Relaxed crystal structures

LaYSiS5 (P4/nmm), relaxed in r2SCAN+rVV10:
{"group": "P4/nmm", "origin": 2, "cell": {"a": 6.43, "c": 8.175}, "sites": [["La", "2a", 0.75, 0.25, 0], ["Y", "2b", 0.75, 0.25, 0.5], ["Si", "2c", 0.25, 0.25, 0.2492], ["S", "2c", 0.25, 0.25, 0.989], ["S", "8j", 0.0085, 0.0085, 0.2901]]}

LaYSiS5 (P21/c), relaxed in r2SCAN+rVV10:
{"group": "P2_1/c", "cell": {"a": 7.465, "b": 12.364, "c": 7.749, "beta": 101.41}, "sites": [["Y", "4e", 0.7384, 0.0936, 0.5467], ["La", "4e", 0.3364, 0.1662, 0.8635], ["Si", "4e", 0.8352, 0.119, 0.0998], ["S", "4e", 0.3691, 0.1146, 0.4983], ["S", "4e", 0.0267, 0.2343, 0.0523], ["S", "4e", 0.684, 0.0297, 0.8862], ["S", "4e", 0.9257, 0.002, 0.2936], ["S", "4e", 0.6323, 0.2065, 0.2033]]}

LaYSiS5 (P21/c), relaxed in r2SCAN+rVV10:
{"group": "P2_1/c", "cell": {"a": 11.537, "b": 8.302, "c": 8.483, "beta": 110.47}, "sites": [["La", "4e", 0.1019, 0.1582, 0.4043], ["Y", "4e", 0.5427, 0.6126, 0.2306], ["Si", "4e", 0.2147, 0.5968, 0.4621], ["S", "4e", 0.2035, 0.4345, 0.6488], ["S", "4e", 0.1464, 0.454, 0.2452], ["S", "4e", 0.4037, 0.6421, 0.5193], ["S", "4e", 0.0908, 0.7883, 0.4149], ["S", "4e", 0.3831, 0.3778, 0.0523]]}

LaYSiS5 (P212121), relaxed in r2SCAN+rVV10:
{"group": "P2_12_12_1", "cell": {"a": 8.83, "b": 7.907, "c": 10.984}, "sites": [["La", "4a", -0.0038, 0.266, 0.4044], ["Y", "4a", 0.4855, -0.0022, 0.2464], ["Si", "4a", 0.8735, 0.7139, 0.4284], ["S", "4a", 0.7157, 0.7637, 0.2819], ["S", "4a", 0.06, 0.6154, 0.3326], ["S", "4a", 0.8084, 0.5204, 0.5511], ["S", "4a", 0.9119, 0.9459, 0.5175], ["S", "4a", 0.3481, 0.7312, 0.1385]]}

LaYSiS5 (Pmc21), relaxed in r2SCAN+rVV10:
{"group": "Pmc2_1", "cell": {"a": 3.727, "b": 8.014, "c": 10.708}, "sites": [["La", "2b", 0.5, 0.848, 0.328], ["Y", "2b", 0.5, 0.6433, 0.6686], ["Si", "2a", 0, 0.7348, -0.0084], ["S", "2a", 0, 0.7625, 0.5089], ["S", "2b", 0.5, 0.9069, 0.0509], ["S", "2b", 0.5, 0.5568, 0.931], ["S", "2a", 0, 0.6186, 0.1864], ["S", "2a", 0, 0.8514, 0.7984]]}

LaYSiS5 (P21/c), relaxed in r2SCAN+rVV10:
{"group": "P2_1/c", "cell": {"a": 7.841, "b": 7.58, "c": 13.416, "beta": 103.25}, "sites": [["La", "4e", 0.7041, 0.1266, -0.0993], ["Y", "4e", 0.2419, 0.393, 0.2126], ["Si", "4e", 0.1609, 0.2922, -0.0447], ["S", "4e", 0.4865, 0.1403, 0.2376], ["S", "4e", 1.0407, 0.1806, 0.0687], ["S", "4e", 0.9818, 0.3077, 0.8089], ["S", "4e", 0.297, 0.5107, 0.0249], ["S", "4e", 0.3334, 0.0926, 0.9243]]}

LaYSiS5 (C2/c), relaxed in r2SCAN+rVV10:
{"group": "C2/c", "cell": {"a": 17.845, "b": 8.093, "c": 12.745, "beta": 123.18}, "sites": [["La", "8f", 0.542, 0.7516, 0.453], ["Y", "8f", 0.1315, 0.3337, 0.8214], ["Si", "8f", 0.3182, 0.5883, 0.1776], ["S", "8f", 0.4238, 0.4575, 0.3335], ["S", "8f", 0.383, 0.8164, 0.1948], ["S", "8f", 0.2018, 0.6121, 0.1755], ["S", "8f", 0.3053, 0.4508, 0.0252], ["S", "8f", 0.0272, 0.3929, 0.907]]}

LaYSiS5 (P21/c), relaxed in r2SCAN+rVV10:
{"group": "P2_1/n", "cell": {"a": 7.875, "b": 10.328, "c": 8.336, "beta": 90.08}, "sites": [["La", "4e", 0.0926, 0.1672, 0.9969], ["Y", "4e", 0.084, 0.1634, 0.4977], ["Si", "4e", 0.4061, 0.9621, 0.2466], ["S", "4e", 0.2861, 0.9125, 0.0266], ["S", "4e", 0.2889, 0.929, 0.4729], ["S", "4e", 0.3982, 0.1717, 0.2403], ["S", "4e", 0.6073, 0.82, 0.247], ["S", "4e", -0.0335, 0.0095, 0.2595]]}
